Relaxed point defects in HgCd2O3 (R-3m)

Each is one defect in a periodic cell, named by the atoms that it adds and removes. Nearby atoms may have rearranged, and its site needn't be the most stable one. Unless it was free, the lattice is the bulk crystal's, which may come from another functional.

Au in place of one Hg atom (AuCd50Hg24O75, charge -1), relaxed in r2SCAN:
150
Lattice="-8.5494 -4.936 8.9424 0 9.872 8.9424 -8.5494 4.936 -8.9424" pbc="T T T"
O -8.55 4.938 -6.943
O -10.267 3.945 -4.451
O -6.833 3.945 -4.449
O -8.55 6.919 -4.449
Cd -10.259 1.977 -3.155
Cd -6.841 1.977 -3.155
Cd -11.967 4.935 -3.156
Cd -8.55 4.936 -3.157
Cd -5.132 4.935 -3.153
Cd -10.258 7.896 -3.155
Cd -6.841 7.896 -3.154
Cd -13.685 1.971 -3.148
Cd -3.415 1.972 -3.149
Cd -8.549 10.865 -3.149
O -11.971 2.96 -1.986
O -8.55 2.961 -1.981
O -5.129 2.96 -1.986
O -10.26 5.923 -1.981
O -6.84 5.923 -1.98
O -8.55 8.886 -1.986
Au -17.095 0 0.001
Hg -13.741 0 0.002
Hg -10.267 0 0.001
Hg -6.831 0 0.001
Hg -3.354 0 0
Hg -1.678 2.906 0.001
Hg -11.978 2.957 0.001
Hg -8.551 2.961 0.006
Hg -5.124 2.957 0.001
Hg -10.261 5.923 0.006
Hg -6.84 5.924 0.006
Hg -3.416 5.916 0.001
Hg -8.551 8.893 0.001
Hg -5.134 8.893 0.001
Hg -6.872 11.902 0.001
O -13.677 -0.003 1.997
O -10.26 0 1.99
O -6.84 -0.001 1.99
O -3.424 -0.002 1.994
O -15.392 2.965 1.997
O -11.971 2.962 1.99
O -8.552 2.96 1.995
O -5.132 2.962 1.991
O -1.711 2.967 1.995
O -13.682 5.923 1.99
O -10.263 5.924 1.995
O -6.84 5.925 1.995
O -3.42 5.924 1.99
O -11.971 8.886 1.99
O -8.551 8.885 1.99
O -5.131 8.887 1.99
O -10.265 11.846 1.993
O -6.838 11.847 1.995
Cd -15.413 0.973 3.122
Cd -11.978 0.983 3.149
Cd -5.122 0.983 3.149
Cd -1.687 0.974 3.12
Cd -13.688 3.944 3.149
Cd -3.414 3.944 3.149
Cd -10.26 9.882 3.148
Cd -6.842 9.882 3.148
Cd -8.551 12.862 3.12
Cd -8.55 0.981 3.156
Cd -10.264 3.947 3.154
Cd -6.838 3.947 3.154
Cd -11.976 6.913 3.156
Cd -8.551 6.914 3.154
Cd -5.126 6.914 3.155
O -11.969 -0.986 4.473
O -8.55 -0.991 4.473
O -5.131 -0.986 4.473
O -13.682 1.973 4.473
O -10.26 1.973 4.473
O -6.84 1.973 4.473
O -3.418 1.973 4.472
O -15.388 4.936 4.473
O -11.971 4.936 4.473
O -8.55 4.936 4.472
O -5.129 4.936 4.472
O -1.711 4.936 4.472
O -13.682 7.899 4.473
O -10.26 7.899 4.472
O -6.84 7.899 4.472
O -3.418 7.899 4.472
O -11.969 10.859 4.472
O -8.55 10.862 4.472
O -5.131 10.859 4.472
Cd -8.55 -2.989 5.825
Cd -10.259 -0.009 5.796
Cd -6.84 -0.01 5.797
Cd -11.974 2.959 5.789
Cd -8.549 2.958 5.791
Cd -5.125 2.958 5.789
Cd -13.686 5.929 5.796
Cd -10.262 5.925 5.791
Cd -6.836 5.925 5.791
Cd -3.412 5.929 5.795
Cd -15.412 8.899 5.825
Cd -11.977 8.889 5.796
Cd -8.549 8.891 5.789
Cd -5.121 8.889 5.795
Cd -1.686 8.899 5.823
O -10.264 -1.973 6.95
O -10.26 3.948 6.95
O -6.838 3.948 6.95
O -15.39 6.907 6.95
O -8.549 6.912 6.95
O -1.708 6.906 6.948
O -3.422 9.874 6.949
O -6.836 -1.975 6.951
O -11.97 0.987 6.955
O -8.549 0.987 6.955
O -5.129 0.985 6.955
O -13.68 3.949 6.955
O -3.419 3.949 6.955
O -11.968 6.91 6.954
O -5.129 6.91 6.954
O -13.675 9.874 6.951
O -10.259 9.873 6.955
O -6.839 9.872 6.954
Hg -6.872 -2.03 8.945
Hg -8.548 0.979 8.944
Hg -5.134 0.979 8.944
Hg -10.259 3.949 8.938
Hg -6.838 3.949 8.939
Hg -3.416 3.956 8.943
Hg -11.976 6.915 8.943
Hg -8.548 6.911 8.939
Hg -5.122 6.915 8.944
Hg -1.678 6.967 8.942
O -8.55 0.986 10.931
O -10.26 3.95 10.925
O -6.84 3.95 10.926
O -11.971 6.912 10.931
O -8.55 6.911 10.926
O -5.129 6.912 10.931
Cd -8.551 -0.993 12.094
Cd -10.259 1.976 12.099
Cd -6.842 1.977 12.1
Cd -11.967 4.936 12.099
Cd -8.55 4.936 12.102
Cd -5.133 4.937 12.1
Cd -13.685 7.9 12.094
Cd -10.259 7.895 12.099
Cd -6.841 7.895 12.1
Cd -3.416 7.901 12.093
O -8.55 2.954 13.394
O -10.267 5.927 13.394
O -6.833 5.927 13.395
O -8.55 4.935 15.888

Au in place of one Hg atom (AuCd50Hg24O75, atomic moments summing to 1 μB), relaxed in r2SCAN:
150
Lattice="-8.5494 -4.936 8.9424 0 9.872 8.9424 -8.5494 4.936 -8.9424" pbc="T T T"
O -8.546 4.944 -6.989
O -10.255 3.955 -4.473
O -6.841 3.953 -4.472
O -8.548 6.904 -4.472
Cd -10.259 1.976 -3.155
Cd -6.84 1.978 -3.156
Cd -13.683 1.976 -3.148
Cd -3.418 1.976 -3.15
Cd -11.968 4.933 -3.15
Cd -8.549 4.933 -3.146
Cd -5.131 4.932 -3.15
Cd -10.256 7.898 -3.15
Cd -6.841 7.899 -3.15
Cd -8.55 10.861 -3.146
O -11.969 2.958 -1.988
O -8.551 2.958 -1.984
O -5.131 2.958 -1.986
O -10.259 5.923 -1.986
O -6.84 5.924 -1.985
O -8.549 8.884 -1.987
Hg -13.736 0.002 0.003
Hg -10.269 0.001 0
Hg -6.83 -0.001 0
Hg -11.978 2.959 0.001
Hg -8.551 2.96 0.006
Hg -5.119 2.956 0.002
Hg -10.265 5.927 0.004
Hg -6.837 5.927 0.005
Hg -11.964 8.892 0.002
Hg -8.55 8.894 0.002
Hg -5.135 8.892 0.002
Hg -10.231 11.891 0
Hg -6.867 11.892 0
Au -8.545 14.801 0
O -13.699 0.006 1.994
O -10.262 0.002 1.99
O -6.835 0.002 1.99
O -3.4 0.004 1.99
O -15.394 2.949 1.995
O -11.973 2.961 1.99
O -8.55 2.963 1.996
O -5.127 2.96 1.992
O -1.704 2.953 1.995
O -13.685 5.926 1.988
O -10.263 5.927 1.993
O -6.839 5.926 1.994
O -3.418 5.925 1.989
O -11.972 8.888 1.99
O -8.55 8.886 1.99
O -5.129 8.887 1.991
O -10.255 11.854 1.989
O -6.839 11.855 1.989
Cd -15.399 0.985 3.146
Cd -11.976 0.984 3.148
Cd -5.123 0.983 3.148
Cd -1.7 0.986 3.143
Cd -13.687 3.949 3.144
Cd -3.413 3.949 3.147
Cd -10.261 9.88 3.145
Cd -6.841 9.881 3.146
Cd -8.549 12.839 3.138
Cd -8.549 0.985 3.154
Cd -10.264 3.95 3.153
Cd -6.837 3.949 3.154
Cd -11.976 6.912 3.151
Cd -8.551 6.913 3.154
Cd -5.127 6.911 3.152
O -11.971 -0.985 4.47
O -8.549 -0.986 4.469
O -5.126 -0.987 4.471
O -13.688 1.972 4.468
O -10.264 1.972 4.471
O -6.834 1.971 4.472
O -3.41 1.97 4.469
O -15.392 4.937 4.47
O -11.977 4.937 4.47
O -8.55 4.936 4.472
O -5.123 4.936 4.473
O -1.707 4.936 4.473
O -13.69 7.902 4.474
O -10.266 7.902 4.471
O -6.835 7.9 4.472
O -3.412 7.901 4.475
O -11.973 10.86 4.473
O -8.55 10.858 4.474
O -5.128 10.858 4.473
Cd -8.551 -2.966 5.805
Cd -10.259 -0.008 5.797
Cd -6.839 -0.007 5.798
Cd -11.973 2.962 5.791
Cd -8.549 2.96 5.79
Cd -5.123 2.96 5.792
Cd -13.687 5.924 5.797
Cd -10.263 5.924 5.789
Cd -6.836 5.923 5.79
Cd -3.413 5.924 5.799
Cd -15.399 8.888 5.801
Cd -11.977 8.89 5.795
Cd -8.55 8.887 5.789
Cd -5.123 8.889 5.795
Cd -1.7 8.887 5.797
O -10.261 3.947 6.949
O -15.396 6.921 6.948
O -8.55 6.91 6.947
O -1.706 6.924 6.949
O -3.4 9.867 6.949
O -10.261 -1.981 6.954
O -6.844 -1.981 6.954
O -11.971 0.986 6.952
O -8.549 0.987 6.953
O -5.128 0.985 6.953
O -13.681 3.948 6.954
O -6.837 3.945 6.95
O -3.415 3.947 6.955
O -11.973 6.912 6.951
O -5.127 6.911 6.953
O -13.699 9.869 6.953
O -10.263 9.871 6.953
O -6.836 9.872 6.953
Hg -10.229 -2.021 8.943
Hg -6.867 -2.02 8.943
Hg -11.964 0.981 8.941
Hg -8.548 0.979 8.941
Hg -5.135 0.98 8.941
Hg -10.262 3.946 8.938
Hg -6.834 3.945 8.939
Hg -11.98 6.916 8.941
Hg -8.548 6.913 8.937
Hg -5.12 6.914 8.942
Hg -3.359 9.869 8.941
O -8.55 0.989 10.931
O -10.259 3.949 10.928
O -6.84 3.95 10.93
O -11.968 6.915 10.93
O -8.548 6.915 10.927
O -5.13 6.915 10.931
Cd -8.549 -0.988 12.089
Cd -10.258 1.974 12.093
Cd -6.844 1.975 12.093
Cd -11.968 4.94 12.093
Cd -8.551 4.94 12.089
Cd -5.132 4.94 12.093
Cd -13.682 7.897 12.093
Cd -10.259 7.896 12.098
Cd -6.84 7.897 12.099
Cd -3.416 7.897 12.091
O -8.552 2.969 13.415
O -10.258 5.92 13.415
O -6.844 5.918 13.416
O -8.553 4.93 15.933
